Relaxed structures from a DFT study of one Nb atom on free-standing graphene with a six-atom hole (one ring) whose 6 rim atoms each carry one F

They can include metastable forms and reference structures, such as a clean host or a free molecule. Learned potentials proposed many of the starting structures, and made any amorphous part.

A slab (C66F6Nb, net moment 1 μB), relaxed in r2SCAN+rVV10:
73
Lattice="14.7285 0 0 -7.3642 12.7552 0 0 0 14" pbc="T T F"
F 13.033 0.981 5.474
F 1.503 0.87 5.881
F 7.361 11.018 5.891
C 2.546 1.47 6.46
C 7.364 9.815 6.47
C 12.268 1.42 6.552
C 1.227 4.973 6.643
C -0.001 5.676 6.645
C -0.002 7.094 6.597
C 2.455 7.086 6.621
C -1.228 7.797 6.601
C 1.224 7.796 6.582
C -3.677 9.211 6.64
C -1.225 9.21 6.593
C 1.219 9.21 6.594
C 3.67 9.206 6.645
C -2.453 9.919 6.615
C -0.003 9.92 6.596
C 2.447 9.918 6.641
C -2.451 11.333 6.635
C -0.004 11.342 6.649
C 3.691 0.718 6.702
C 2.472 2.841 6.691
C 1.233 3.557 6.735
C -1.228 4.978 6.718
C -2.463 5.676 6.734
C 2.459 5.673 6.663
C -2.46 7.087 6.659
C -3.686 7.792 6.687
C 3.68 7.789 6.665
C 6.14 9.194 6.7
C 8.588 9.199 6.711
C -4.901 9.917 6.739
C 4.899 9.909 6.74
C 2.438 11.329 6.709
C -3.675 12.04 6.733
C 1.216 12.05 6.721
C -1.228 12.05 6.677
C 6.137 0.708 6.806
C 8.582 0.711 6.84
C 4.912 1.425 6.823
C 3.691 3.548 6.814
C 3.681 4.967 6.79
C 4.906 5.671 6.842
C 4.903 7.083 6.794
C 9.819 7.085 6.818
C 6.136 7.784 6.822
C 8.587 7.788 6.834
C 3.658 12.036 6.85
C 11.038 0.719 6.859
C 7.357 1.418 6.863
C 9.803 1.424 6.881
C 4.912 2.839 6.85
C 7.359 2.838 6.904
C 9.806 2.841 6.885
C 12.262 2.833 6.867
C 6.139 3.548 6.894
C 8.584 3.547 6.907
C -1.229 3.568 6.858
C 11.033 3.551 6.892
C 6.135 4.961 6.896
C 8.585 4.962 6.911
C 11.041 4.966 6.855
C 7.361 5.664 6.9
C 9.814 5.673 6.875
C 7.362 7.081 6.859
C 0.011 2.962 6.969
C -4.824 11.289 6.96
C 4.801 11.266 6.968
F 0.015 1.69 7.535
F -5.873 11.896 7.536
F 5.903 11.902 7.539
Nb 12.723 1.146 8.526

A slab (C66F6Nb, net moment 3 μB), relaxed in r2SCAN+rVV10:
73
Lattice="14.7285 0 0 -7.3642 12.7552 0 0 0 14" pbc="T T F"
F 7.364 11.025 5.746
F 1.503 0.881 5.757
F 13.222 0.881 5.759
C 2.559 1.468 6.326
C 12.167 1.468 6.33
C -0.001 5.674 6.319
C -0.001 7.104 6.319
C -1.228 7.799 6.339
C 1.225 7.799 6.336
C 1.222 9.21 6.349
C 7.363 9.823 6.325
C -0.001 9.919 6.348
C -2.47 7.085 6.427
C 2.468 7.085 6.421
C -3.678 9.213 6.444
C -1.224 9.209 6.351
C 3.675 9.213 6.439
C -2.453 9.919 6.405
C 2.451 9.919 6.403
C -2.447 11.331 6.447
C -0.001 11.341 6.421
C 2.445 11.331 6.447
C -1.24 4.968 6.474
C 1.238 4.968 6.471
C -2.483 5.679 6.525
C 2.481 5.679 6.518
C -3.689 7.791 6.489
C 3.687 7.791 6.483
C -1.221 12.048 6.486
C 1.219 12.048 6.487
C 3.704 0.714 6.557
C 11.022 0.713 6.56
C 2.497 2.83 6.581
C 12.229 2.829 6.585
C -1.255 3.528 6.624
C 1.252 3.528 6.621
C 6.139 9.202 6.555
C 8.587 9.202 6.558
C -4.897 9.918 6.568
C 4.895 9.918 6.564
C -3.666 12.036 6.57
C 3.663 12.036 6.571
C 6.144 0.701 6.651
C 8.582 0.701 6.653
C 4.921 1.419 6.688
C 7.363 1.41 6.717
C 9.805 1.418 6.692
C 4.921 2.835 6.736
C 9.805 2.835 6.741
C 3.705 3.542 6.709
C 11.02 3.541 6.716
C 3.69 4.971 6.678
C 11.037 4.971 6.685
C 4.912 5.678 6.723
C 9.814 5.678 6.73
C 4.908 7.089 6.652
C 7.363 7.088 6.729
C 9.818 7.088 6.658
C 6.14 7.794 6.685
C 8.586 7.794 6.688
C 7.363 2.836 6.787
C -0.001 2.899 6.823
C 6.146 3.548 6.786
C 8.58 3.548 6.789
C 6.141 4.963 6.787
C 8.585 4.963 6.791
C 7.363 5.669 6.783
C -4.818 11.289 6.8
C 4.815 11.288 6.799
F -5.855 11.89 7.387
F 5.853 11.889 7.386
F 0 1.707 7.494
Nb 0 4.494 8.254

A slab (C66F6Nb, net moment 1 μB), relaxed in r2SCAN+rVV10:
73
Lattice="14.7285 0 0 -7.3642 12.7552 0 0 0 14" pbc="T T F"
F 1.667 0.961 5.473
F 13.191 0.854 5.883
F 7.335 10.996 5.885
C 12.15 1.453 6.467
C 7.332 9.796 6.47
C 2.429 1.403 6.553
C -1.259 4.956 6.646
C -0.031 5.659 6.646
C -2.487 7.068 6.631
C -0.03 7.076 6.603
C -1.256 7.779 6.592
C 1.196 7.78 6.607
C -1.252 9.192 6.607
C 1.193 9.193 6.603
C 3.645 9.193 6.645
C -0.03 9.903 6.61
C 2.421 9.902 6.625
C 2.419 11.316 6.646
C 11.005 0.7 6.711
C 12.224 2.823 6.698
C -1.264 3.54 6.737
C 1.197 4.962 6.715
C -2.491 5.656 6.671
C 2.431 5.659 6.732
C 2.428 7.071 6.661
C -3.712 7.772 6.675
C 3.654 7.775 6.69
C -3.702 9.188 6.654
C 6.108 9.181 6.713
C 8.556 9.176 6.704
C -4.932 9.891 6.745
C -2.48 9.9 6.654
C 4.869 9.9 6.741
C -2.47 11.312 6.723
C -0.028 11.324 6.665
C -1.249 12.032 6.737
C 1.195 12.033 6.692
C 3.643 12.023 6.74
C 8.56 0.69 6.822
C 9.784 1.407 6.837
C 11.006 3.531 6.826
C 11.015 4.949 6.802
C 4.877 7.068 6.822
C 9.793 7.066 6.804
C 6.11 7.77 6.839
C 8.56 7.767 6.83
C 3.657 0.702 6.862
C 6.114 0.693 6.855
C 4.892 1.406 6.889
C 7.339 1.401 6.879
C 2.436 2.819 6.857
C 4.891 2.824 6.888
C 7.338 2.821 6.918
C 9.784 2.821 6.865
C 3.664 3.535 6.887
C 6.112 3.529 6.916
C 8.558 3.53 6.909
C 1.199 3.551 6.851
C 3.656 4.95 6.851
C 6.111 4.945 6.918
C 8.562 4.944 6.908
C 7.336 5.647 6.91
C 4.882 5.657 6.877
C 9.791 5.653 6.854
C 7.335 7.064 6.867
C -3.692 12.019 6.859
C -0.041 2.945 6.963
C -4.836 11.248 6.974
C 4.793 11.271 6.962
F -0.043 1.672 7.534
F -5.941 11.881 7.537
F 5.844 11.878 7.533
Nb 1.957 1.142 8.527

A slab (C66F6Nb, net moment 3 μB), relaxed in r2SCAN+rVV10:
73
Lattice="14.7285 0 0 -7.3642 12.7552 0 0 0 14" pbc="T T F"
F 13.942 0.385 5.177
F 1.583 0.798 5.921
F 7.288 11.029 6.291
C 2.592 1.493 6.536
C 2.449 2.862 6.705
C 1.176 3.559 6.712
C 3.712 0.741 6.838
C -0.052 2.883 6.786
C 1.202 4.979 6.783
C -0.02 5.697 6.81
C -0.016 7.116 6.821
C -1.24 7.823 6.834
C 1.21 7.819 6.847
C -1.232 9.235 6.833
C -2.459 9.943 6.839
C -2.443 11.355 6.834
C -1.249 3.602 6.909
C 3.668 3.561 6.928
C -1.254 5.008 6.875
C -2.483 5.712 6.945
C 2.433 5.684 6.871
C -2.478 7.12 6.891
C 2.435 7.098 6.893
C -3.702 7.822 6.935
C -3.688 9.238 6.879
C 1.211 9.233 6.889
C 7.329 9.819 6.881
C -0.008 9.944 6.861
C 0.001 11.366 6.912
C -3.661 12.063 6.902
C -1.218 12.074 6.896
C 6.145 0.731 7.019
Nb 14.259 0.81 7
C 4.922 1.449 6.992
C 4.898 2.859 7.016
C 3.659 4.979 6.975
C 3.657 7.798 6.991
C 3.646 9.216 7.022
C 8.572 9.223 7.042
C -4.911 9.943 6.993
C 2.437 9.942 6.991
C 1.221 12.075 7.028
C 8.587 0.734 7.131
C 7.362 1.44 7.111
C 12.231 2.881 7.086
C 6.125 3.567 7.116
C 11.016 3.589 7.123
C 6.119 4.977 7.145
C 11.021 5.005 7.057
C 4.882 5.681 7.094
C 9.799 5.704 7.116
C 4.879 7.091 7.116
C 9.804 7.115 7.081
C 8.571 7.811 7.145
C 6.109 9.201 7.125
C 2.444 11.358 7.077
C 9.813 1.448 7.216
C 12.254 1.485 7.208
C 7.35 2.861 7.156
C 9.803 2.865 7.188
C 8.571 3.571 7.181
C 8.571 4.984 7.171
C 7.345 5.683 7.175
C 7.345 7.1 7.177
C 6.114 7.792 7.185
C 4.864 9.911 7.183
C -4.805 11.317 7.155
C 11.055 0.761 7.287
C 3.658 12.065 7.302
C 4.772 11.258 7.481
F -5.829 11.96 7.747
F 5.874 11.789 8.099
F 0.057 0.896 8.823

A slab (C66F6Nb, net moment 2 μB), relaxed in r2SCAN+rVV10:
73
Lattice="14.7285 0 0 -7.3642 12.7552 0 0 0 14" pbc="T T F"
F 13.789 0.815 5.307
F 7.555 11.523 5.294
F 1.564 0.902 5.814
C 2.57 1.483 6.468
C 3.694 0.718 6.744
C 2.468 2.841 6.744
C 1.219 3.544 6.822
C 1.2 4.956 6.794
C -0.04 5.64 6.845
C 2.429 5.657 6.83
C -0.046 7.06 6.829
C 2.415 7.066 6.843
C 1.178 7.766 6.816
C -1.274 9.185 6.829
C 1.172 9.181 6.824
C -2.5 9.901 6.844
C -0.05 9.893 6.818
C -2.47 11.317 6.793
C -0.037 11.315 6.848
C -3.686 12.039 6.819
C -1.251 12.031 6.833
Nb 6.679 12.369 6.811
C 6.122 0.695 6.927
C 4.908 1.418 6.906
C 4.907 2.833 6.937
C 3.681 3.542 6.902
C -1.26 4.92 6.932
C 3.662 4.957 6.923
C -2.5 7.059 6.917
C -1.274 7.768 6.852
C 3.637 7.772 6.908
C -3.732 9.204 6.93
C 3.621 9.185 6.905
C 2.396 9.888 6.864
C 4.837 9.9 6.946
C 2.399 11.299 6.91
C 4.839 11.301 6.899
C 1.184 12.019 6.913
C 8.562 0.685 6.981
C 7.341 1.402 6.991
C 9.787 1.388 7.046
C 7.349 2.823 7.039
C 6.128 3.54 7.011
C 6.118 4.955 7.037
C -2.491 5.635 6.968
C 4.882 5.659 6.987
C 4.872 7.074 6.977
C -3.729 7.78 6.967
C 6.096 7.786 7.04
C 6.087 9.203 7.044
C 3.627 11.995 6.951
C 11.013 0.673 7.053
C 12.266 2.717 7.142
C 9.799 2.804 7.095
C 0.017 2.919 7.093
C -1.246 3.497 7.067
C 8.574 3.526 7.085
C 11.04 3.483 7.111
C 8.567 4.947 7.099
C 11.022 4.921 7.064
C 7.339 5.665 7.082
C 9.792 5.653 7.083
C 7.327 7.087 7.09
C 9.773 7.086 7.061
C 8.537 7.82 7.105
C 8.489 9.264 7.137
C -4.959 9.927 7.065
C 7.244 9.985 7.146
C -4.827 11.313 7.091
C 12.264 1.282 7.152
F 0.134 1.655 7.579
F -5.865 12.044 7.572
F 6.761 12.406 8.706
